Relaxed structures from a DFT study of Pd on Sc's site at the coherent twin boundary on (111) in Al3Sc (Pm-3m); a mirror twin

They can include metastable forms, forms that only their symmetry keeps from distorting, and reference structures, such as a clean host or a free molecule. Many lattices were held, and may come from another functional. Learned potentials proposed many of the starting structures, and made any amorphous part.

A periodic cell with the fault and a point defect at one site (126 Al, 1 Pd and 41 Sc atoms), relaxed in r2SCAN:
168
Lattice="8.668 -5.0045 0 0 10.0089 0 0 0 32.944" pbc="T T T"
Sc 5.779 -3.336 1.237
Al 1.445 -0.833 1.241
Al 4.334 -0.833 1.241
Al 7.222 -0.834 1.237
Al 0.001 1.668 1.241
Al 5.778 1.668 1.241
Al 1.445 4.17 1.241
Al 4.334 4.17 1.241
Al 7.224 4.171 1.237
Sc 0 6.673 1.237
Al 2.889 6.671 1.237
Sc 2.889 1.668 1.27
Al 7.219 -2.503 3.598
Sc 0 0 3.608
Al 2.889 0.001 3.628
Sc 5.779 0 3.608
Al 8.667 0.004 3.598
Al 1.445 2.502 3.628
Al 4.334 2.502 3.628
Al 7.227 2.501 3.598
Sc 2.889 5.005 3.608
Al 5.78 5.008 3.598
Al 1.442 7.504 3.598
Al 4.337 7.504 3.598
Al 7.247 -4.152 5.963
Al 5.751 -1.657 5.963
Sc 8.617 -1.639 5.95
Al 1.472 0.85 6.011
Al 4.307 0.85 6.011
Al 7.2 0.852 5.963
Al 2.889 3.305 6.011
Sc 5.829 3.366 5.95
Al 1.441 5.809 5.963
Al 4.338 5.809 5.963
Sc 2.889 8.282 5.95
Al 0.027 8.352 5.963
Sc 5.779 -3.336 8.291
Al 1.434 -0.76 8.291
Al 4.345 -0.76 8.291
Al 7.093 -0.759 8.291
Al 0.058 1.622 8.291
Al 5.72 1.622 8.291
Pd 2.889 1.668 8.291
Al 1.514 4.143 8.291
Al 4.264 4.143 8.291
Al 7.354 4.246 8.291
Al 2.889 6.522 8.291
Sc 0 6.673 8.291
Al 7.247 -4.152 10.618
Al 5.751 -1.657 10.618
Sc 8.617 -1.639 10.631
Al 1.472 0.85 10.571
Al 4.307 0.85 10.571
Al 7.2 0.852 10.618
Al 2.889 3.305 10.571
Sc 5.829 3.366 10.631
Al 1.441 5.809 10.618
Al 4.338 5.809 10.618
Sc 2.889 8.282 10.631
Al 0.027 8.352 10.618
Al 7.219 -2.503 12.984
Sc 0 0 12.974
Al 2.889 0.001 12.954
Sc 5.779 0 12.974
Al 8.667 0.004 12.984
Al 1.445 2.502 12.954
Al 4.334 2.502 12.954
Al 7.227 2.501 12.984
Sc 2.889 5.005 12.974
Al 5.78 5.008 12.984
Al 1.442 7.504 12.984
Al 4.337 7.504 12.984
Sc 5.779 -3.336 15.345
Al 1.445 -0.833 15.341
Al 4.334 -0.833 15.341
Al 7.222 -0.834 15.345
Al 0.001 1.668 15.341
Sc 2.889 1.668 15.312
Al 5.778 1.668 15.341
Al 1.445 4.17 15.341
Al 4.334 4.17 15.341
Al 7.224 4.171 15.345
Sc 0 6.673 15.345
Al 2.889 6.671 15.345
Al 7.225 -4.171 17.703
Al 5.778 -1.666 17.703
Sc 8.667 -1.667 17.703
Al 1.445 0.834 17.697
Al 4.334 0.834 17.697
Al 7.221 0.834 17.703
Al 2.889 3.336 17.697
Sc 5.78 3.337 17.703
Al 1.446 5.837 17.703
Al 4.333 5.837 17.703
Al 0.001 8.343 17.703
Sc 2.889 8.339 17.703
Al 4.333 -2.501 20.064
Al 7.225 -2.501 20.064
Sc 0.001 0.001 20.071
Al 2.889 -0.001 20.062
Sc 5.778 0.001 20.071
Al 1.444 2.503 20.062
Al 4.335 2.503 20.062
Al 7.222 2.503 20.064
Al 0 5.003 20.064
Sc 2.889 5.003 20.071
Al 5.779 5.003 20.064
Al 1.446 7.508 20.064
Sc 5.779 -3.336 22.435
Al 1.447 -0.835 22.417
Al 4.332 -0.835 22.417
Al 7.224 -0.835 22.417
Al 0.001 1.67 22.417
Sc 2.889 1.668 22.43
Al 5.778 1.67 22.417
Al 1.443 4.169 22.417
Al 4.336 4.169 22.417
Al 7.223 4.17 22.417
Sc 0 6.673 22.435
Al 2.889 6.674 22.417
Al 7.299 -4.213 24.763
Sc 8.666 -1.667 24.763
Al 5.778 -1.581 24.763
Al 1.374 0.793 24.763
Al 4.405 0.793 24.763
Al 7.148 0.792 24.763
Sc 5.78 3.337 24.763
Al 2.889 3.418 24.763
Al 1.519 5.794 24.763
Al 4.259 5.794 24.763
Sc 2.889 8.339 24.763
Al 0.001 8.428 24.763
Sc 5.779 -3.336 27.091
Al 1.447 -0.835 27.109
Al 4.332 -0.835 27.109
Al 7.224 -0.835 27.109
Al 0.001 1.67 27.109
Sc 2.889 1.668 27.096
Al 5.778 1.67 27.109
Al 1.443 4.169 27.109
Al 4.336 4.169 27.109
Al 7.223 4.17 27.109
Sc 0 6.673 27.091
Al 2.889 6.674 27.109
Al 4.333 -2.501 29.462
Al 7.225 -2.501 29.462
Sc 0.001 0.001 29.455
Al 2.889 -0.001 29.464
Sc 5.778 0.001 29.455
Al 1.444 2.503 29.464
Al 4.335 2.503 29.464
Al 7.222 2.503 29.462
Al 0 5.003 29.462
Sc 2.889 5.003 29.455
Al 5.779 5.003 29.462
Al 1.446 7.508 29.462
Al 7.225 -4.171 31.823
Al 5.778 -1.666 31.823
Sc 8.667 -1.667 31.823
Al 1.445 0.834 31.829
Al 4.334 0.834 31.829
Al 7.221 0.834 31.823
Al 2.889 3.336 31.829
Sc 5.78 3.337 31.823
Al 1.446 5.837 31.823
Al 4.333 5.837 31.823
Al 0.001 8.343 31.823
Sc 2.889 8.339 31.823

A periodic cell with the fault and a point defect at one site (126 Al, 1 Pd and 41 Sc atoms), relaxed in r2SCAN:
168
Lattice="8.668 -5.0045 0 0 10.0089 0 0 0 32.944" pbc="T T T"
Sc 5.779 -3.33 1.223
Al 1.447 -0.834 1.235
Al 4.333 -0.836 1.235
Al 7.224 -0.836 1.235
Al 0.001 1.67 1.235
Sc 2.884 1.665 1.223
Al 5.779 1.663 1.241
Al 1.442 4.171 1.235
Al 4.329 4.173 1.241
Al 7.228 4.173 1.241
Sc 0.005 6.67 1.223
Al 2.888 6.674 1.235
Al 7.219 -2.516 3.609
Sc 0.027 0.016 3.599
Al 2.9 0.01 3.609
Sc 5.779 -0.031 3.599
Al 8.658 0.01 3.609
Al 1.459 2.506 3.609
Al 4.316 2.492 3.565
Al 7.241 2.492 3.565
Sc 2.862 5.02 3.599
Al 5.779 5.025 3.565
Al 1.43 7.51 3.609
Al 4.338 7.493 3.609
Pd 5.779 3.336 5.488
Sc 2.889 -1.668 5.979
Al 5.779 -1.659 5.955
Al 1.437 0.83 5.955
Al 4.363 0.906 5.959
Al 7.195 0.906 5.959
Sc 0 3.336 5.979
Al 2.966 3.325 5.959
Al 8.591 3.325 5.959
Al 1.452 5.834 5.955
Al 4.382 5.778 5.959
Al 7.175 5.778 5.959
Al 8.632 -3.444 8.281
Sc 5.779 -3.278 8.319
Al 4.41 -0.749 8.281
Al 7.148 -0.749 8.281
Sc 2.839 1.639 8.319
Al 5.779 1.691 8.25
Al 1.556 4.193 8.281
Al 4.354 4.159 8.25
Al 7.203 4.159 8.25
Sc 0.051 6.643 8.319
Al 2.925 6.565 8.281
Al 1.333 9.198 8.281
Sc 2.889 -1.668 10.598
Al 4.333 0.839 10.647
Al 7.225 0.839 10.647
Sc 0 3.336 10.598
Al 2.893 3.333 10.647
Sc 5.779 3.336 10.622
Al 8.664 3.333 10.647
Al 4.339 5.837 10.647
Al 7.218 5.837 10.647
Al 5.779 -1.649 10.653
Al 1.428 0.825 10.653
Al 1.461 5.829 10.653
Al 4.336 -2.503 12.989
Al 7.222 -2.503 12.989
Al 2.889 0.002 12.989
Sc 5.779 0.004 12.994
Al 1.446 2.501 12.989
Al 4.332 2.501 13.001
Al 7.225 2.501 13.001
Al 0 5.006 12.989
Sc 2.893 5.002 12.994
Al 5.779 5.007 13.001
Sc 8.664 5.002 12.994
Al 1.443 7.505 12.989
Sc 5.779 -3.335 15.359
Al 1.443 -0.834 15.353
Al 4.335 -0.833 15.353
Al 7.222 -0.833 15.353
Al 0 1.667 15.353
Sc 2.889 1.668 15.359
Al 5.779 1.669 15.356
Al 1.446 4.171 15.353
Al 4.335 4.17 15.356
Al 7.223 4.17 15.356
Sc 0.001 6.672 15.359
Al 2.89 6.671 15.353
Al 7.224 -4.171 17.715
Sc 2.889 -1.668 17.709
Al 5.779 -1.668 17.715
Al 1.445 0.834 17.715
Al 4.335 0.834 17.715
Al 7.222 0.834 17.715
Sc 0 3.336 17.709
Al 2.89 3.337 17.715
Sc 5.779 3.336 17.712
Al 1.444 5.839 17.715
Al 4.334 5.838 17.715
Al -0.001 8.342 17.715
Al 4.333 -2.502 20.072
Al 7.224 -2.502 20.072
Sc 0.001 0.001 20.081
Al 2.889 -0.001 20.072
Sc 5.779 -0.001 20.081
Al 1.444 2.503 20.072
Al 4.336 2.503 20.073
Al 7.222 2.503 20.073
Al 0 5.003 20.072
Sc 2.888 5.005 20.081
Al 5.779 5.003 20.073
Al 1.446 7.507 20.072
Sc 5.779 -3.337 22.44
Al 1.446 -0.835 22.423
Al 4.332 -0.835 22.423
Al 7.225 -0.835 22.423
Al 0 1.67 22.423
Sc 2.889 1.668 22.44
Al 5.779 1.67 22.423
Al 1.443 4.169 22.423
Al 4.335 4.17 22.423
Al 7.222 4.17 22.423
Sc 0 6.673 22.44
Al 2.89 6.675 22.423
Al 7.297 -4.214 24.765
Sc 2.889 -1.668 24.765
Al 5.779 -1.582 24.765
Al 1.37 0.791 24.765
Al 4.409 0.792 24.765
Al 7.149 0.792 24.765
Sc 0 3.336 24.765
Sc 5.779 3.336 24.765
Al 2.89 3.422 24.765
Al 1.519 5.796 24.765
Al 4.26 5.795 24.765
Al -0.001 8.427 24.765
Sc 5.779 -3.336 27.089
Al 1.446 -0.835 27.108
Al 4.333 -0.834 27.108
Al 7.225 -0.834 27.108
Al 0 1.669 27.108
Sc 2.889 1.668 27.089
Al 5.779 1.671 27.108
Al 1.444 4.17 27.108
Al 4.337 4.169 27.108
Al 7.221 4.169 27.108
Sc 0 6.673 27.089
Al 2.89 6.674 27.108
Sc 0 0 29.449
Sc 5.779 0 29.449
Sc 2.889 5.004 29.449
Al 4.333 -2.501 29.457
Al 7.224 -2.501 29.457
Al 2.889 -0.001 29.457
Al 1.443 2.503 29.457
Al 4.335 2.503 29.459
Al 7.223 2.503 29.459
Al 0 5.003 29.457
Al 5.779 5.004 29.459
Al 1.446 7.507 29.457
Al 7.224 -4.17 31.815
Sc 2.889 -1.668 31.82
Al 5.779 -1.666 31.815
Al 1.443 0.833 31.815
Al 4.334 0.834 31.815
Al 7.223 0.834 31.815
Sc 0 3.336 31.82
Al 2.889 3.337 31.815
Sc 5.779 3.336 31.834
Al 1.446 5.838 31.815
Al 4.334 5.838 31.815
Al 0 8.341 31.815

A periodic cell with the fault and a point defect at one site (126 Al, 1 Pd and 41 Sc atoms), relaxed in r2SCAN:
168
Lattice="8.668 -5.0045 0 0 10.0089 0 0 0 32.944" pbc="T T T"
Sc 5.745 -3.317 1.215
Al 7.223 -0.853 1.233
Al 4.318 -0.824 1.233
Sc 2.923 1.688 1.215
Al 5.795 1.677 1.233
Al 1.445 4.152 1.233
Al 4.35 4.18 1.233
Sc 0 6.633 1.215
Al 2.873 6.681 1.233
Al 1.398 -0.807 1.273
Al 0 1.615 1.273
Al 7.27 4.197 1.273
Al 7.258 -2.568 3.577
Al 4.331 -2.501 3.586
Al 2.815 0.003 3.577
Sc 5.779 0 3.594
Al 1.41 2.436 3.577
Al 4.337 2.504 3.586
Al 7.263 2.565 3.577
Al 0 5.001 3.586
Sc 2.889 5.004 3.594
Al 5.853 5.008 3.577
Al 1.405 7.569 3.577
Pd 0 0 4.14
Al 5.786 -1.676 5.933
Al 4.323 0.832 5.933
Al 7.227 0.845 5.933
Al 2.882 3.328 5.933
Al 1.441 5.849 5.933
Al 4.345 5.836 5.933
Al 7.19 -4.151 5.983
Sc 2.914 -1.682 5.965
Al 1.478 0.853 5.983
Sc 5.754 3.322 5.965
Sc 0 3.365 5.965
Al 0 8.302 5.983
Sc 5.772 -3.333 8.301
Al 1.37 -0.791 8.289
Al 4.411 -0.79 8.289
Al 7.147 -0.789 8.289
Al 0 1.582 8.289
Al 5.778 1.579 8.289
Sc 2.896 1.672 8.301
Al 1.521 4.215 8.289
Al 4.257 4.214 8.289
Al 7.298 4.214 8.289
Al 2.89 6.584 8.289
Sc 0 6.665 8.301
Al 7.219 -4.168 10.64
Sc 2.887 -1.667 10.614
Al 5.778 -1.668 10.638
Al 1.449 0.837 10.64
Al 4.335 0.835 10.638
Al 7.224 0.833 10.638
Sc 0 3.334 10.614
Al 2.89 3.336 10.638
Sc 5.781 3.337 10.614
Al 1.444 5.838 10.638
Al 4.333 5.839 10.638
Al 0 8.336 10.64
Al 4.334 -2.502 12.986
Al 7.223 -2.503 12.987
Sc 0 0 12.981
Al 2.889 0.001 12.987
Sc 5.779 0 12.979
Al 1.445 2.502 12.987
Al 4.334 2.502 12.986
Al 7.224 2.502 12.987
Al 0 5.004 12.986
Sc 2.889 5.004 12.979
Al 5.779 5.005 12.987
Al 1.444 7.506 12.987
Sc 5.778 -3.336 15.348
Al 1.444 -0.833 15.345
Al 4.335 -0.833 15.345
Al 7.222 -0.833 15.345
Al 0 1.667 15.345
Sc 2.89 1.669 15.348
Al 5.779 1.667 15.345
Al 1.446 4.171 15.345
Al 4.333 4.171 15.345
Al 7.224 4.171 15.345
Sc 0 6.672 15.348
Al 2.889 6.671 15.345
Al 7.224 -4.171 17.705
Sc 2.89 -1.668 17.701
Al 5.779 -1.667 17.705
Al 1.444 0.834 17.705
Al 4.335 0.833 17.705
Al 7.222 0.834 17.705
Sc 0 3.337 17.701
Al 2.889 3.338 17.705
Sc 5.778 3.336 17.701
Al 1.446 5.838 17.705
Al 4.333 5.838 17.705
Al 0 8.342 17.705
Al 4.333 -2.502 20.063
Al 7.225 -2.502 20.063
Sc 0 0 20.071
Al 2.889 -0.001 20.063
Sc 5.779 0 20.071
Al 1.443 2.503 20.063
Al 4.335 2.503 20.063
Al 7.222 2.503 20.063
Al 0 5.003 20.063
Sc 2.889 5.004 20.071
Al 5.779 5.003 20.063
Al 1.446 7.507 20.063
Sc 5.778 -3.336 22.432
Al 1.447 -0.835 22.412
Al 4.333 -0.835 22.414
Al 7.225 -0.835 22.414
Al 0 1.671 22.412
Sc 2.89 1.668 22.432
Al 5.779 1.67 22.414
Al 1.443 4.17 22.414
Al 4.335 4.17 22.414
Al 7.221 4.169 22.412
Sc 0 6.672 22.432
Al 2.889 6.674 22.414
Al 7.298 -4.213 24.757
Sc 2.888 -1.667 24.756
Al 5.778 -1.582 24.758
Al 1.37 0.791 24.757
Al 4.409 0.791 24.758
Al 7.149 0.791 24.758
Sc 0 3.335 24.756
Sc 5.78 3.337 24.756
Al 2.89 3.422 24.758
Al 1.519 5.795 24.758
Al 4.259 5.796 24.758
Al 0 8.427 24.757
Sc 5.778 -3.336 27.079
Al 1.445 -0.834 27.104
Al 4.333 -0.835 27.099
Al 7.224 -0.835 27.099
Al 0 1.669 27.104
Sc 2.89 1.668 27.079
Al 5.779 1.67 27.099
Al 1.444 4.17 27.099
Al 4.335 4.17 27.099
Al 7.223 4.17 27.104
Sc 0 6.672 27.079
Al 2.889 6.674 27.099
Al 4.333 -2.501 29.446
Sc 5.779 0 29.443
Al 4.335 2.503 29.446
Al 0 5.003 29.446
Sc 2.889 5.004 29.443
Al 7.223 -2.502 29.45
Sc 0 0 29.462
Al 2.89 0 29.45
Al 1.445 2.503 29.45
Al 7.223 2.501 29.45
Al 5.778 5.005 29.45
Al 1.445 7.506 29.45
Al 7.218 -4.167 31.821
Sc 2.892 -1.669 31.807
Al 5.78 -1.665 31.81
Al 1.45 0.837 31.821
Al 4.336 0.831 31.81
Al 7.22 0.834 31.81
Sc 0 3.339 31.807
Al 2.888 3.339 31.81
Sc 5.776 3.335 31.807
Al 1.448 5.839 31.81
Al 4.332 5.836 31.81
Al 0 8.334 31.821

A periodic cell with the fault and a point defect at one site (126 Al, 1 Pd and 41 Sc atoms), relaxed in r2SCAN:
168
Lattice="8.668 -5.0045 0 0 10.0089 0 0 0 32.944" pbc="T T T"
Sc 5.779 -3.336 1.225
Al 1.486 -0.773 1.22
Al 4.293 -0.773 1.22
Al 7.218 -0.831 1.23
Al 0.073 1.673 1.22
Al 5.705 1.673 1.22
Al 1.477 4.104 1.22
Al 4.302 4.104 1.22
Al 7.229 4.174 1.23
Sc 0 6.673 1.225
Al 2.889 6.666 1.23
Pd 2.889 1.668 1.714
Al 4.335 -2.49 3.583
Al 7.234 -2.509 3.583
Al 2.889 -0.022 3.618
Sc 5.809 -0.018 3.607
Al 1.425 2.513 3.618
Al 4.353 2.513 3.618
Al 7.213 2.495 3.583
Al 0.011 4.999 3.583
Sc 2.889 5.04 3.607
Al 5.768 4.999 3.583
Sc 8.637 4.987 3.607
Al 1.444 7.519 3.583
Al 5.78 -1.673 5.946
Al 1.441 0.832 5.938
Al 4.338 0.832 5.938
Al 7.228 0.836 5.946
Al 2.889 3.341 5.938
Al 8.667 3.332 5.946
Al 1.441 5.842 5.946
Al 4.337 5.842 5.946
Al 7.219 5.84 5.946
Sc 8.663 -1.665 5.974
Sc 5.783 3.339 5.974
Sc 2.889 8.335 5.974
Sc 5.779 -3.336 8.29
Al 1.37 -0.792 8.293
Al 4.409 -0.792 8.293
Al 7.148 -0.79 8.292
Al 0 1.582 8.293
Al 5.779 1.582 8.293
Sc 2.889 1.668 8.274
Al 1.519 4.214 8.293
Al 4.26 4.214 8.293
Al 7.299 4.214 8.292
Al 2.889 6.585 8.292
Sc 0 6.673 8.29
Al 7.223 -4.17 10.632
Sc 2.889 -1.669 10.619
Al 5.778 -1.669 10.632
Al 1.445 0.834 10.631
Al 4.333 0.834 10.631
Al 7.224 0.835 10.632
Sc -0.001 3.337 10.619
Al 2.889 3.336 10.631
Sc 5.779 3.337 10.619
Al 1.444 5.838 10.632
Al 4.335 5.838 10.632
Al 0 8.34 10.632
Al 4.335 -2.502 12.985
Al 7.223 -2.503 12.985
Sc 0 0 12.978
Al 2.889 0.002 12.983
Sc 5.779 0 12.978
Al 1.446 2.501 12.983
Al 4.332 2.501 12.983
Al 7.224 2.502 12.985
Al 0 5.005 12.985
Sc 2.889 5.005 12.978
Al 5.778 5.005 12.985
Al 1.444 7.506 12.985
Sc 5.779 -3.336 15.347
Al 1.444 -0.834 15.344
Al 4.335 -0.834 15.344
Al 7.222 -0.833 15.344
Al 0 1.667 15.344
Sc 2.889 1.668 15.345
Al 5.779 1.667 15.344
Al 1.445 4.171 15.344
Al 4.333 4.171 15.344
Al 7.224 4.171 15.344
Sc 0 6.673 15.347
Al 2.889 6.671 15.344
Al 7.225 -4.171 17.703
Sc 2.889 -1.669 17.702
Al 5.779 -1.667 17.703
Al 1.444 0.833 17.703
Al 4.335 0.833 17.703
Al 7.222 0.833 17.703
Sc -0.001 3.337 17.702
Al 2.889 3.338 17.703
Sc 5.779 3.337 17.702
Al 1.446 5.838 17.703
Al 4.333 5.838 17.703
Al 0 8.342 17.703
Al 4.332 -2.501 20.065
Al 7.225 -2.501 20.065
Sc 0 0 20.07
Al 2.889 -0.002 20.062
Sc 5.779 0 20.07
Al 1.443 2.503 20.062
Al 4.336 2.503 20.062
Al 7.221 2.503 20.065
Al 0 5.002 20.065
Sc 2.889 5.004 20.07
Al 5.778 5.002 20.065
Al 1.446 7.508 20.065
Sc 5.779 -3.336 22.436
Al 1.447 -0.835 22.412
Al 4.332 -0.835 22.412
Al 7.224 -0.834 22.411
Al 0.001 1.67 22.412
Sc 2.889 1.668 22.427
Al 5.778 1.67 22.412
Al 1.443 4.169 22.412
Al 4.335 4.169 22.412
Al 7.223 4.17 22.411
Sc 0 6.673 22.436
Al 2.889 6.673 22.411
Al 7.302 -4.213 24.757
Sc 8.665 -1.667 24.752
Al 5.776 -1.578 24.757
Al 1.378 0.795 24.76
Al 4.401 0.795 24.76
Al 7.144 0.791 24.757
Sc 5.782 3.338 24.752
Al 2.889 3.414 24.76
Al 1.521 5.792 24.757
Al 4.258 5.792 24.757
Sc 2.889 8.338 24.752
Al 0.002 8.43 24.757
Sc 5.779 -3.336 27.078
Al 1.448 -0.834 27.1
Al 4.33 -0.834 27.1
Al 7.224 -0.834 27.095
Al 0.002 1.671 27.1
Sc 2.889 1.668 27.116
Al 5.777 1.671 27.1
Al 1.443 4.167 27.1
Al 4.336 4.167 27.1
Al 7.223 4.17 27.095
Sc 0 6.673 27.078
Al 2.889 6.673 27.095
Al 4.335 -2.5 29.45
Al 7.224 -2.504 29.45
Sc 5.781 -0.001 29.44
Al 7.222 2.5 29.45
Al 0.002 5.005 29.45
Sc 2.889 5.007 29.44
Al 5.776 5.005 29.45
Sc 8.665 5.003 29.44
Al 1.443 7.509 29.45
Al 2.889 -0.008 29.468
Al 1.438 2.506 29.468
Al 4.341 2.506 29.468
Al 7.241 -4.161 31.819
Al 5.762 -1.658 31.819
Sc 8.63 -1.646 31.805
Al 7.206 0.844 31.819
Sc 5.816 3.358 31.805
Al 1.445 5.819 31.819
Al 4.334 5.819 31.819
Sc 2.889 8.297 31.805
Al 0.017 8.351 31.819
Al 1.487 0.859 31.862
Al 4.291 0.859 31.862
Al 2.889 3.287 31.862

A periodic cell with the fault and a point defect at one site (126 Al, 1 Pd and 41 Sc atoms), relaxed in r2SCAN:
168
Lattice="8.668 -5.0045 0 0 10.0089 0 0 0 32.944" pbc="T T T"
Sc 5.779 -3.337 1.237
Al 1.446 -0.834 1.243
Al 4.333 -0.835 1.241
Al 7.224 -0.835 1.238
Al 0.002 1.666 1.244
Al 5.778 1.669 1.241
Al 1.446 4.169 1.244
Al 4.334 4.168 1.243
Al 7.225 4.171 1.238
Sc 0 6.671 1.237
Al 2.889 6.669 1.238
Sc 2.89 1.667 1.267
Al 7.219 -2.502 3.603
Sc 0 0.001 3.613
Al 2.894 0.003 3.628
Sc 5.78 -0.001 3.6
Al 8.665 0.003 3.603
Al 1.448 2.499 3.631
Al 4.333 2.496 3.628
Al 7.226 2.5 3.596
Sc 2.888 5.002 3.613
Al 5.777 5.006 3.596
Al 1.442 7.506 3.596
Al 4.336 7.504 3.596
Al 7.22 -4.157 5.953
Al 5.755 -1.661 5.953
Sc 8.634 -1.65 5.961
Al 1.478 0.839 6.007
Al 4.309 0.848 6.032
Al 7.204 0.85 5.953
Al 2.901 3.304 6.007
Sc 5.816 3.354 5.951
Al 1.43 5.833 5.953
Al 4.324 5.809 5.966
Sc 2.892 8.298 5.951
Al 0.02 8.363 5.966
Al 8.544 -3.415 8.291
Al 7.107 -0.768 8.291
Al 1.447 -0.727 8.291
Al 4.344 -0.742 8.291
Al 5.703 1.612 8.291
Sc 8.651 1.696 8.291
Pd 2.271 2.024 8.291
Al 4.242 4.114 8.291
Al 7.313 4.225 8.291
Al 1.45 4.316 8.291
Al 2.886 6.567 8.291
Sc 5.746 6.672 8.291
Al 4.309 0.848 10.549
Al 7.22 -4.157 10.629
Al 5.755 -1.661 10.629
Sc 8.634 -1.65 10.621
Al 1.478 0.839 10.575
Al 7.204 0.85 10.629
Al 2.901 3.304 10.575
Sc 5.816 3.354 10.63
Al 1.43 5.833 10.629
Al 4.324 5.809 10.616
Sc 2.892 8.298 10.63
Al 0.02 8.363 10.616
Al 7.219 -2.502 12.978
Sc 0 0.001 12.969
Al 2.894 0.003 12.954
Sc 5.78 -0.001 12.981
Al 8.665 0.003 12.978
Al 1.448 2.499 12.951
Al 4.333 2.496 12.954
Al 7.226 2.5 12.985
Sc 2.888 5.002 12.969
Al 5.777 5.006 12.986
Al 1.442 7.506 12.986
Al 4.336 7.504 12.985
Sc 5.779 -3.337 15.345
Al 1.446 -0.834 15.339
Al 4.333 -0.835 15.341
Al 7.224 -0.835 15.344
Al 0.002 1.666 15.338
Sc 2.89 1.667 15.314
Al 5.778 1.669 15.341
Al 1.446 4.169 15.338
Al 4.334 4.168 15.339
Al 7.225 4.171 15.344
Sc 0 6.671 15.345
Al 2.889 6.669 15.344
Al 7.226 -4.172 17.702
Al 5.778 -1.668 17.702
Sc 8.667 -1.668 17.701
Al 1.445 0.833 17.696
Al 4.333 0.834 17.698
Al 7.222 0.833 17.702
Al 2.89 3.336 17.696
Sc 5.781 3.336 17.703
Al 1.447 5.836 17.702
Al 4.332 5.836 17.702
Al 0.001 8.343 17.702
Sc 2.89 8.338 17.703
Al 4.333 -2.502 20.064
Al 7.226 -2.503 20.063
Sc 0.002 -0.001 20.071
Al 2.89 -0.002 20.062
Sc 5.778 -0.001 20.071
Al 1.444 2.502 20.061
Al 4.336 2.502 20.062
Al 7.222 2.502 20.064
Al 0.001 5.001 20.063
Sc 2.89 5.002 20.071
Al 5.779 5.001 20.064
Al 1.447 7.507 20.064
Sc 5.779 -3.337 22.435
Al 1.448 -0.836 22.416
Al 4.332 -0.836 22.417
Al 7.225 -0.836 22.417
Al 0.001 1.669 22.417
Sc 2.89 1.667 22.43
Al 5.779 1.669 22.417
Al 1.444 4.168 22.417
Al 4.336 4.167 22.416
Al 7.223 4.169 22.417
Sc 0.001 6.671 22.435
Al 2.89 6.672 22.417
Al 7.3 -4.214 24.763
Al 5.779 -1.583 24.763
Al 1.374 0.792 24.763
Al 4.406 0.792 24.763
Al 7.149 0.79 24.763
Sc 0 3.336 24.763
Sc 5.781 3.336 24.763
Al 2.89 3.417 24.763
Al 1.52 5.793 24.763
Al 4.26 5.793 24.763
Sc 2.89 8.338 24.763
Al 0.002 8.426 24.763
Sc 5.779 -3.337 27.091
Al 1.448 -0.836 27.109
Al 4.332 -0.836 27.109
Al 7.225 -0.836 27.109
Al 0.001 1.669 27.109
Sc 2.89 1.667 27.096
Al 5.779 1.669 27.109
Al 1.444 4.168 27.109
Al 4.336 4.167 27.109
Al 7.223 4.169 27.109
Sc 0.001 6.671 27.091
Al 2.89 6.672 27.109
Al 4.333 -2.502 29.462
Al 7.226 -2.503 29.462
Sc 0.002 -0.001 29.455
Al 2.89 -0.002 29.464
Sc 5.778 -0.001 29.455
Al 1.444 2.502 29.464
Al 4.336 2.502 29.464
Al 7.222 2.502 29.462
Al 0.001 5.001 29.462
Sc 2.89 5.002 29.455
Al 5.779 5.001 29.462
Al 1.447 7.507 29.462
Al 7.226 -4.172 31.824
Al 5.778 -1.668 31.824
Sc 8.667 -1.668 31.825
Al 1.445 0.833 31.829
Al 4.333 0.834 31.827
Al 7.222 0.833 31.824
Al 2.89 3.336 31.829
Sc 5.781 3.336 31.823
Al 1.447 5.836 31.824
Al 4.332 5.836 31.824
Al 0.001 8.343 31.824
Sc 2.89 8.338 31.823
